Relaxed crystal structures

SiC (Cmc21), relaxed in HSE06:
{"group": "Cmc2_1", "cell": {"a": 3.094, "b": 15.35, "c": 15.735}, "sites": [["Si", "4a", 0, 0.6106, 0.0404], ["C", "4a", 0, 0.7354, 0.0349], ["Si", "4a", 0, 0.27, 0.9766], ["C", "4a", 0, 0.3948, 0.9719], ["Si", "4a", 0, 0.9421, 0.0206], ["C", "4a", 0, 0.0626, 0.99], ["Si", "4a", 0, 0.1308, 0.1994], ["C", "4a", 0, 0.2534, 0.1967], ["Si", "4a", 0, 0.7909, 0.143], ["C", "4a", 0, 0.9145, 0.1397], ["Si", "4a", 0, 0.4619, 0.191], ["C", "4a", 0, 0.5805, 0.1557], ["C", "4a", 0, 0.8747, 0.8156], ["Si", "4a", 0, 0.7528, 0.8155], ["C", "4a", 0, 0.213, 0.8688], ["Si", "4a", 0, 0.0898, 0.871], ["C", "4a", 0, 0.5427, 0.8176], ["Si", "4a", 0, 0.4243, 0.8561]]}

SiC (Aem2), relaxed in HSE06:
{"group": "Aem2", "cell": {"a": 5.442, "b": 15.56, "c": 5.034}, "sites": [["Si", "8d", 0.1599, 0.057, -0.0014], ["C", "8d", 0.1747, 0.0573, 0.3739], ["Si", "8d", 0.3401, 0.1519, 0.5], ["C", "8d", 0.3337, 0.1523, 0.875], ["Si", "4c", 0.1617, 0.25, 0.0008], ["C", "4c", 0.1685, 0.25, 0.3772]]}

SiC (P63mc), relaxed in HSE06:
{"group": "P6_3mc", "cell": {"a": 3.072, "c": 40.268}, "sites": [["Si", "2a", 0, 0, 0], ["Si", "2b", "1/3", "2/3", 0.0625], ["Si", "2a", 0, 0, 0.125], ["Si", "2b", "1/3", "2/3", 0.1875], ["Si", "2a", 0, 0, 0.25], ["Si", "2b", "1/3", "2/3", 0.3125], ["Si", "2a", 0, 0, 0.3751], ["Si", "2b", "1/3", "2/3", 0.4376], ["C", "2a", 0, 0, 0.0469], ["C", "2b", "1/3", "2/3", 0.1095], ["C", "2a", 0, 0, 0.172], ["C", "2b", "1/3", "2/3", 0.2345], ["C", "2a", 0, 0, 0.297], ["C", "2b", "1/3", "2/3", 0.3596], ["C", "2a", 0, 0, 0.4221], ["C", "2b", "1/3", "2/3", 0.4846]]}

SiC (Iba2), relaxed in HSE06:
{"group": "Iba2", "cell": {"a": 5.488, "b": 12.467, "c": 5.035}, "sites": [["Si", "8c", 0.1591, 0.0709, 0], ["C", "8c", 0.173, 0.0718, 0.3753], ["Si", "8c", 0.3416, 0.1888, 0.502], ["C", "8c", 0.3338, 0.1891, 0.877]]}

Si11C13 (P63cm), relaxed in HSE06:
{"group": "P6_3cm", "cell": {"a": 5.249, "c": 19.855}, "sites": [["C", "2a", 0, 0, 0.001], ["Si", "4b", "1/3", "2/3", 0.0011], ["Si", "6c", 0.3297, 0, 0.1228], ["Si", "2a", 0, 0, 0.2497], ["Si", "4b", "1/3", "2/3", 0.2501], ["Si", "6c", 0.326, 0, 0.3773], ["C", "2a", 0, 0, 0.0835], ["C", "4b", "1/3", "2/3", 0.094], ["C", "6c", 0.3311, 0, 0.218], ["C", "2a", 0, 0, 0.343], ["C", "4b", "1/3", "2/3", 0.3463], ["C", "6c", 0.2944, 0, 0.4731]]}

SiC (R3m), relaxed in HSE06:
{"group": "R3m", "cell": {"a": 3.072, "c": 83.085}, "sites": [["Si", "3a", 0, 0, 0], ["Si", "3a", 0, 0, 0.0606], ["Si", "3a", 0, 0, 0.1212], ["Si", "3a", 0, 0, 0.1818], ["Si", "3a", 0, 0, 0.2425], ["Si", "3a", 0, 0, 0.3031], ["Si", "3a", 0, 0, 0.6969], ["Si", "3a", 0, 0, 0.7576], ["Si", "3a", 0, 0, 0.8182], ["Si", "3a", 0, 0, 0.8788], ["Si", "3a", 0, 0, 0.9394], ["C", "3a", 0, 0, 0.0227], ["C", "3a", 0, 0, 0.0834], ["C", "3a", 0, 0, 0.144], ["C", "3a", 0, 0, 0.2046], ["C", "3a", 0, 0, 0.2653], ["C", "3a", 0, 0, 0.3259], ["C", "3a", 0, 0, 0.7197], ["C", "3a", 0, 0, 0.7804], ["C", "3a", 0, 0, 0.841], ["C", "3a", 0, 0, 0.9016], ["C", "3a", 0, 0, 0.9622]]}
